Relaxed structures: amorphous Si67B17Zn16 oxide

A learned potential made each cell by melting and quenching, and DFT then relaxed it at 0 K.

A cell of the glass, with its volume free (B6O63Si24Zn6), relaxed in r2SCAN+rVV10:
99
Lattice="11.3711 0 0 0 11.3711 0 0 0 11.3711" pbc="T T T"
B 0.798 1.002 0.069
O 2.104 1.332 0.177
Si 10.66 3.261 0.155
O 2.332 8.68 0.32
Zn 7.415 6.981 0.359
O 9.662 10.229 0.378
O 11.132 1.764 0.574
O 9.145 3.449 0.622
O 4.62 2.738 0.845
Si 6.182 2.789 0.89
O 0.179 4.306 1.042
Si 8.293 9.815 1.086
O 6.82 4.242 1.239
O 8.759 6.091 1.165
Zn 2.934 2.535 1.426
Si 8.388 4.589 1.516
O 7.417 11.081 1.553
Si 1.817 8.678 1.829
O 0.273 8.074 2.049
O 6.774 1.897 2.175
O 8.52 8.84 2.354
B 6.899 0.567 2.453
Si 0.536 4.15 2.602
O 1.943 10.115 2.582
O 1.841 3.223 2.804
O 2.405 7.526 2.899
O 8.817 4.288 3.063
O 0.536 5.571 3.305
Si 0.837 7.145 3.303
O 10.839 3.143 3.488
O 6.513 0.271 3.745
B 9.393 3.207 3.675
O 6.245 9.085 3.679
Si 7.796 8.63 3.79
O 4.104 10.581 3.895
Zn 0.823 1.863 3.954
Si 2.499 10.555 4.072
O 7.835 7.069 4.212
Zn 6.89 2.407 4.253
O 8.764 2.275 4.359
Si 5.61 10.406 4.409
O 1.924 0.605 4.482
O 5.205 3.127 4.524
O 0.328 7.657 4.746
O 8.479 9.532 4.944
O 2.102 9.488 5.259
O 6.84 4.883 5.471
Si 7.295 6.411 5.584
O 10.944 10.087 5.577
Si 5.349 4.197 5.686
Si 0.683 8.892 5.746
O 4.333 5.503 5.76
O 5.757 10.439 5.982
O 5.942 7.277 6.065
Si 9.421 10.063 6.137
B 4.665 6.713 6.283
O 8.914 0.104 6.714
O 8.426 6.553 6.702
O 3.807 7.516 7.047
O 5.357 3.468 7.13
Zn 5.893 9.136 7.211
O 0.519 8.329 7.274
O 9.386 9.06 7.411
O 0.864 3.741 7.799
O 9.664 4.532 7.828
O 10.12 2.044 7.902
Si 9.024 0.899 8.125
Si 8.89 5.906 8.114
B 1.93 2.986 8.322
Si 10.58 8.342 8.257
Si 10.742 3.457 8.359
O 5.004 6.21 8.447
B 4 7.147 8.388
O 7.548 1.442 8.519
O 3.144 3.646 8.507
Si 4.702 3.253 8.586
O 1.735 1.718 8.65
O 9.997 6.915 8.735
O 6.339 8.678 8.906
O 4.957 1.694 9.088
O 7.592 5.694 9.053
O 9.516 11.347 9.368
O 3.328 7.626 9.451
O 3.083 10.204 9.52
Si 6.033 5.661 9.59
O 10.896 9.14 9.62
Zn 2.761 0.607 9.701
Si 6.428 1.218 9.674
O 5.552 4.109 9.67
O 10.846 3.542 9.975
O 6.332 11.043 10.088
Si 6.169 9.451 10.286
Si 3.345 8.942 10.431
Si 10.464 10.5 10.36
O 0.478 11.23 10.754
O 5.87 6.478 10.925
O 6.85 2.064 10.971
O 4.828 9.115 11.113
O 7.401 8.981 11.345

A cell of the glass, with its volume free (B6O63Si24Zn6), relaxed in r2SCAN+rVV10:
99
Lattice="11.1756 0 0 0 11.1756 0 0 0 11.1756" pbc="T T T"
O 9.398 6.456 0.002
O 4.339 9.801 0.007
Si 1.314 1.226 0.097
Si 10.842 5.753 0.177
O 0.941 6.738 0.16
B 3.064 10.09 0.243
O 2.534 0.181 0.269
O 1.708 2.735 0.397
O 2.161 9.038 0.509
O 5.956 7.619 0.744
Si 4.927 6.394 0.766
Si 5.927 1.849 0.852
O 6.901 3.16 1.049
O 0.097 0.85 1.144
O 4.462 2.436 1.147
Si 2.015 7.557 1.055
O 3.424 6.728 1.223
O 7.056 9.564 1.26
O 8.717 0.495 1.444
O 10.866 5.002 1.653
B 6.209 8.558 1.732
O 5.558 5.352 1.908
O 6.226 0.762 2.042
Zn 1.275 3.558 2.007
Si 10.039 1.219 2.078
Si 7.45 10.887 2.091
B 3.685 2.629 2.24
Si 6.774 4.264 2.191
O 9.715 2.803 2.359
O 8.209 4.967 2.407
O 3.224 3.912 2.541
O 1.438 7.55 2.572
Si 9.712 4.388 2.668
O 5.767 8.463 2.98
O 3.326 1.599 3.076
Zn 4.065 5.256 3.471
O 10.188 0.513 3.557
O 6.287 3.541 3.586
O 7.855 10.437 3.62
O 0.963 2.684 3.672
O 10.205 4.972 4.077
Si 2.007 7.493 4.07
Si 2.184 1.856 4.242
O 3.485 6.838 4.241
Si 8.899 0.18 4.456
Zn 4.799 8.343 4.537
O 9.522 7.51 4.594
O 2.407 9.005 4.557
O 1.795 0.368 4.825
O 8.129 1.477 4.942
B 6.076 3.81 4.899
O 0.898 6.73 4.936
Si 10.506 6.298 4.979
O 5.469 5.057 5.193
O 2.941 2.567 5.534
Si 1.861 10.138 5.574
Zn 8.527 8.507 5.704
O 9.311 10.459 5.763
O 6.392 3.065 5.959
O 5.263 9.689 5.981
O 0.467 9.595 6.176
Si 7.809 2.283 6.311
O 8.909 3.486 6.259
O 5.646 7.392 6.285
Si 6.087 5.828 6.523
O 7.703 5.805 6.513
O 10.27 5.804 6.509
B 3.181 1.885 6.692
O 4.359 1.124 6.789
O 2.859 10.195 6.853
Si 10.514 10.488 6.9
Si 9.018 4.914 6.979
Si 4.385 10.712 6.969
O 11.116 0.74 7.241
O 7.528 8.949 7.312
Si 5.855 8.702 7.401
O 7.738 1.403 7.602
O 2.301 1.849 7.723
O 5.621 5.309 7.981
O 9.863 9.728 8.146
Si 0.781 1.698 8.275
O 11.17 3.094 8.261
O 5.163 10.054 8.25
O 9.09 4.685 8.559
O 5.754 7.759 8.771
Si 8.423 9.303 8.75
Si 5.91 6.233 9.307
Si 10.078 3.631 9.359
Zn 7.894 1.35 9.517
O 8.689 7.91 9.479
O 7.662 10.407 9.586
O 0.803 1.011 9.725
O 7.35 6.036 10.03
O 9.277 2.498 10.116
B 8.474 6.792 10.223
O 11 4.605 10.274
Zn 5.792 10.478 10.265
O 4.852 5.793 10.444
O 6.194 1.237 10.571

A cell of the glass, with its volume free (B6O62Si24Zn5), relaxed in r2SCAN+rVV10:
97
Lattice="11.2718 0 0 0 11.2718 0 0 0 11.2718" pbc="T T T"
Si 1.739 4.242 0.397
O 3.85 1.762 0.489
O 5.955 8.921 0.459
Si 2.269 1.52 0.613
O 3.343 4.333 0.638
O 0.67 7.37 0.598
O 7.686 4.899 0.724
O 10.759 9.708 0.702
Si 4.534 3.217 0.899
O 8.799 0.417 1.422
Si 8.834 2.032 1.411
Si 0.284 8.619 1.587
O 10.269 2.699 1.776
O 0.936 4.487 1.788
Zn 5.205 9.628 2.01
O 1.763 1.367 2.106
O 1.703 9.202 2.118
Si 8.1 5.372 2.214
O 9.724 5.239 2.328
O 7.512 6.855 2.342
O 4.966 3.108 2.416
O 8.116 9.318 2.386
Si 10.824 4.061 2.506
Si 7.886 10.907 2.516
O 6.293 11.22 2.467
O 7.81 2.469 2.576
O 10.695 8.173 2.88
O 3.883 8.75 2.932
B 2.574 8.748 3.102
Zn 5.518 1.575 3.318
Si 7.67 8.091 3.332
O 7.483 4.595 3.507
O 11.256 0.248 3.591
Si 1.459 0.908 3.608
B 7.368 3.247 3.649
O 8.518 0.033 3.981
O 2.688 11.218 4.049
O 11.078 3.817 4.094
O 6.327 8.584 4.098
O 1.993 8.27 4.292
Si 10.256 8.222 4.436
O 8.726 7.729 4.497
O 1.458 2.168 4.623
Si 10.017 11.241 4.608
O 6.777 2.612 4.669
O 5.103 0.633 5.01
B 0.525 3.104 5.015
O 10.307 9.718 5.108
O 4.644 6.847 5.156
O 11.151 7.197 5.317
Si 5.278 8.336 5.294
Si 3.766 11.039 5.259
O 4.174 9.503 5.417
Si 1.428 7.579 5.611
O 10.023 1.201 5.651
Zn 6.747 1.144 5.926
O 2.293 6.302 6.117
O 4.065 4.386 6.195
Si 3.879 5.978 6.29
O 0.342 3.305 6.358
O 2.988 0.272 6.587
O 5.956 8.384 6.803
B 4.918 3.583 6.904
O 1.317 8.575 6.916
Si 9.298 1.768 7.03
O 8.745 3.305 7.073
O 6.179 3.941 7.207
O 8.018 0.821 7.251
O 4.456 2.362 7.32
B 0.517 2.422 7.412
O 8.052 5.826 7.452
Si 3.181 1.443 7.672
Si 7.649 4.296 7.758
O 4.458 6.446 7.755
O 1.772 2.182 7.919
O 10.683 1.808 7.972
O 3.649 8.856 8.039
Si 5.015 7.954 8.058
Si 2.089 8.621 8.311
Zn 9.305 6.429 8.535
O 3.642 0.689 9.041
O 1.728 10.041 9.136
O 7.636 4.161 9.393
O 1.763 7.485 9.391
O 5.672 8.207 9.495
O 10.51 6.955 9.691
Si 3.064 10.774 9.917
Si 0.665 6.75 10.374
O 1.189 5.223 10.517
O 4.098 9.761 10.533
B 5.287 8.951 10.613
Zn 0.423 10.253 10.57
Si 7.3 3.757 10.913
O 2.04 0.115 11.073
O 5.724 3.449 11.087
O 8.267 2.491 11.243
O 1.445 2.707 11.168

A cell of the glass, with its volume free (B6O63Si24Zn6), relaxed in r2SCAN+rVV10:
99
Lattice="11.1703 0 0 0 11.1703 0 0 0 11.1703" pbc="T T T"
Si 7.029 9.235 0.071
O 5.389 9.155 0.152
O 2.118 10.924 0.298
Si 8.832 0.253 0.52
Si 3.561 3.572 0.543
O 7.341 10.791 0.532
O 0.721 8.634 0.63
O 0.013 5.573 0.662
O 9.755 10.103 0.666
O 4.698 6.742 0.821
Si 2.107 1.248 0.879
Si 1.596 5.757 0.883
O 0.569 1.776 0.973
Si 9.88 4.683 1.043
O 2.196 4.26 1.059
O 7.637 8.108 1.066
Si 4.622 8.289 1.292
Si 1.806 9.651 1.251
O 8.711 5.696 1.447
O 3.127 8.811 1.386
O 9.162 1.292 1.706
O 4.436 3.26 1.883
Si 10.572 2.02 2.098
O 10.273 3.612 2.238
O 1.911 6.564 2.238
Si 8.21 7.06 2.217
O 2.815 1.289 2.372
O 1.248 10.247 2.631
O 5.242 8.584 2.74
O 9.588 7.76 2.806
Si 3.636 2.487 3.085
O 7.171 6.675 3.343
O 11.048 1.267 3.435
O 2.53 3.476 3.777
Si 2.057 6.985 3.785
Si 0.405 10.955 3.817
B 4.693 8.349 3.968
O 3.449 7.761 4.09
Si 10.357 8.314 4.11
O 4.71 2.108 4.236
O 0.743 7.827 4.196
O 10.361 9.939 4.151
B 2.886 4.527 4.58
O 2.108 5.63 4.667
O 1.382 0.039 5.05
Zn 6.681 5.886 4.958
O 5.469 8.757 5.014
O 6.574 3.822 5.096
O 4.069 4.463 5.281
Si 5.122 3.209 5.376
O 9.592 7.779 5.438
Zn 8.358 3.542 5.594
B 2.514 11.029 5.745
O 8.44 5.44 5.863
O 9.76 2.429 5.973
O 3.113 9.814 5.959
B 5.837 8.126 6.166
O 3.121 0.966 6.266
O 5.518 6.772 6.3
O 10.999 5.749 6.449
Si 9.54 6.47 6.37
O 5.002 2.602 6.881
O 6.521 8.791 7.154
B 2.814 9.41 7.248
Si 10.367 2.473 7.417
Si 3.876 1.602 7.526
Zn 3.898 6.583 7.459
O 9.935 9.986 7.457
O 0.583 3.585 7.578
O 2.356 5.532 7.584
Si 0.826 5.286 7.65
O 1.66 10.073 7.709
O 0.4 1.419 7.885
B 1.357 2.41 7.945
O 9.15 7.003 7.908
O 3.6 8.559 7.926
Zn 8.287 9.146 7.877
O 2.646 2.461 8.223
O 0.353 8.011 8.237
Si 0.163 9.656 8.174
O 9.29 2.899 8.51
O 4.633 0.711 8.626
Zn 5.465 8.512 8.85
O 11.147 5.629 9.022
Si 10.424 7.078 8.964
O 4.769 6.713 9.303
Zn 5.88 1.669 9.476
O 7.282 9.067 9.648
O 0.009 10.106 9.732
Si 8.695 2.663 10.018
O 7.101 2.799 10.057
O 9.097 1.109 10.335
O 9.929 7.807 10.32
O 4.328 4.494 10.649
Si 4.072 6.121 10.608
O 2.441 6.361 10.784
Si 10.66 9.152 10.91
O 9.413 3.755 10.962
O 3.066 2.151 11.085

A cell of the glass, with its volume free (B6O63Si24Zn6), relaxed in r2SCAN+rVV10:
99
Lattice="11.4926 0 0 0 11.4926 0 0 0 11.4926" pbc="T T T"
O 4.263 1.712 0.021
O 0.357 3.297 0.054
O 7.188 9.736 0.052
B 1.962 0.166 0.205
O 0.692 0.673 0.188
O 4.495 6.529 0.34
O 7.712 2.476 0.532
Si 3.646 7.892 0.688
Si 3.907 3.032 0.88
Si 10.899 4.26 0.915
O 4.794 9.033 0.935
B 7.43 6.558 0.987
Si 6.371 9.098 1.293
O 2.583 11.35 1.38
O 5.334 3.404 1.542
O 7.542 5.332 1.6
O 6.935 7.623 1.654
Si 6.725 2.605 1.801
O 2.787 2.791 2.015
O 10.103 3.298 2.023
O 2.943 7.669 2.142
O 0.149 5.084 2.151
O 6.436 1.107 2.29
O 6.624 9.995 2.615
B 7.542 4.823 2.856
O 7.359 3.49 3.03
Si 2.871 11.254 2.968
Si 11.028 3.956 3.222
Si 6.056 11.366 3.244
O 4.45 11.232 3.312
Si 2.261 2.603 3.53
Si 2.384 8.297 3.49
O 2.163 9.894 3.457
O 2.28 1.012 3.814
O 0.731 3.055 3.785
O 0.978 7.599 3.878
O 7.762 5.63 3.967
O 10.082 4.424 4.424
O 3.195 3.505 4.498
O 9.967 7.033 4.621
O 6.762 0.17 4.672
O 3.465 8.016 4.696
Si 9.145 5.655 4.887
Si 11.486 7.296 5.11
Zn 6.585 5.651 5.922
O 0.438 5.92 5.877
Si 3.636 3.92 5.995
O 4.728 5.135 6.059
O 6.91 7.647 6.22
O 0.067 8.505 6.17
O 5.8 9.82 6.175
Si 6.755 11.133 6.195
Si 3.286 8.186 6.281
O 8.543 5.503 6.359
B 5.914 8.5 6.445
O 4.312 2.601 6.623
O 2.482 9.503 6.704
O 8.192 10.658 6.78
O 2.324 4.361 6.889
O 2.585 6.901 6.948
O 4.73 7.994 7.034
O 0.329 10.98 6.973
Si 1.451 5.722 7.136
O 6.107 0.757 7.156
Si 0.9 9.508 7.163
Zn 8.204 6.978 7.681
Si 5.239 1.959 7.767
Zn 4.61 6.13 7.837
O 9.13 8.755 7.908
B 8.311 9.828 7.895
Zn 0.367 0.725 8.191
O 6.524 5.71 8.17
O 6.284 3.051 8.359
O 0.774 6.081 8.544
Zn 10.743 7.734 8.652
O 0.781 8.854 8.654
O 4.203 1.443 8.892
O 7.426 10.072 8.944
O 9.46 6.468 9.149
Si 6.657 4.408 9.155
O 0.213 1.996 9.356
O 3.565 5.985 9.404
Zn 1.961 7.314 9.564
O 8.141 4.34 9.792
Si 4.14 0.656 10.301
Si 6.947 10.761 10.319
O 5.356 11.089 10.282
O 5.619 4.622 10.369
Si 8.909 5.644 10.403
O 2.658 0.011 10.502
O 7.799 0.615 10.551
Si 4.232 5.365 10.744
Si 11.376 1.872 10.914
O 2.567 8.219 11.066
O 9.794 1.671 11.187
O 7.871 6.638 11.19
B 8.44 1.587 11.27
O 3.328 4.211 11.434
O 10.061 5.213 11.44

A cell of the glass, with its volume free (B6O63Si24Zn6), relaxed in r2SCAN+rVV10:
99
Lattice="11.7941 0 0 0 11.7941 0 0 0 11.7941" pbc="T T T"
O 11.568 7.51 0.068
Si 10.283 8.466 0.079
O 8.924 7.569 0.153
Si 8.757 0.024 0.284
O 7.866 10.487 0.365
O 5.301 10.705 0.397
O 0.711 0.952 0.483
O 7.825 1.394 0.487
Si 6.508 9.643 0.609
B 6.703 4.633 0.891
O 6.87 6.001 0.874
O 11.376 3.372 1.065
O 0.928 5.35 1.083
O 2.929 11.622 1.062
O 10.573 9.415 1.358
O 9.738 0.082 1.543
Si 4.446 11.452 1.553
B 0.422 4.245 1.726
O 6.094 3.912 1.848
O 5.057 1.11 2.001
Zn 6.777 2.059 2.121
O 6.436 9.089 2.123
Zn 0.758 0.807 2.324
Si 10.29 10.605 2.406
O 4.457 10.581 2.929
O 0.747 4.043 3.036
O 2.007 2.032 3.226
Zn 3.903 1.823 3.331
O 11.509 11.267 3.254
Si 5.537 9.468 3.425
O 9.123 10.017 3.369
B 1.634 3.286 3.737
O 7.794 0.431 3.803
O 7.553 2.912 3.752
Zn 6.076 4.127 3.881
O 5.13 5.637 4.142
O 4.738 8.251 4.056
Si 8.068 10.72 4.358
O 6.609 10.057 4.493
Si 8.274 1.778 4.658
O 9.854 1.834 4.741
O 4.649 2.825 4.732
O 2.183 3.762 4.891
Si 5.307 6.988 4.918
Zn 11.154 0.577 4.957
O 6.878 7.338 5.228
O 0.957 0.365 5.772
Si 3.471 3.243 5.793
O 8.785 10.756 5.819
O 7.57 1.673 6.116
O 9.355 7.61 6.106
O 4.476 6.988 6.311
Si 7.8 7.579 6.524
O 2.993 1.9 6.578
O 3.934 4.417 6.811
Si 1.621 1.112 7
B 6.808 1.093 7.075
Zn 10.669 7.445 7.254
O 7.42 8.991 7.273
Si 8.1 10.455 7.279
Si 4.015 5.932 7.429
O 7.519 6.357 7.546
O 6.982 11.601 7.518
O 5.835 1.85 7.682
O 0.626 2.235 7.673
O 2.603 6.408 8.008
O 1.962 0.089 8.236
O 0.604 4.747 8.36
O 0.175 7.368 8.418
O 9.258 10.516 8.392
O 5.088 6.039 8.649
O 6.789 4.139 8.67
Si 6.674 5.743 8.764
Si 1.215 6.204 8.776
Si 0.978 3.261 8.861
Si 6.092 2.725 9.001
O 11.64 11.177 9.101
O 2.564 3.209 9.221
B 1.199 11.392 9.255
Si 10.206 10.728 9.68
O 7.273 1.963 9.841
O 4.767 2.819 9.899
B 3.431 2.537 10.03
O 7.358 6.33 10.1
O 0.195 2.859 10.22
O 1.485 6.168 10.39
O 10.257 9.345 10.513
O 1.804 11.165 10.464
O 9.522 0.055 10.66
O 3.03 1.659 10.991
O 9.537 2.854 10.991
O 10.912 5.118 11.004
Si 7.975 2.601 11.129
Si 10.963 3.511 11.274
O 6.486 8.363 11.438
Si 0.346 6.064 11.529
Si 7.435 7.037 11.541
Si 2.072 0.49 11.608
O 7.251 3.931 11.611
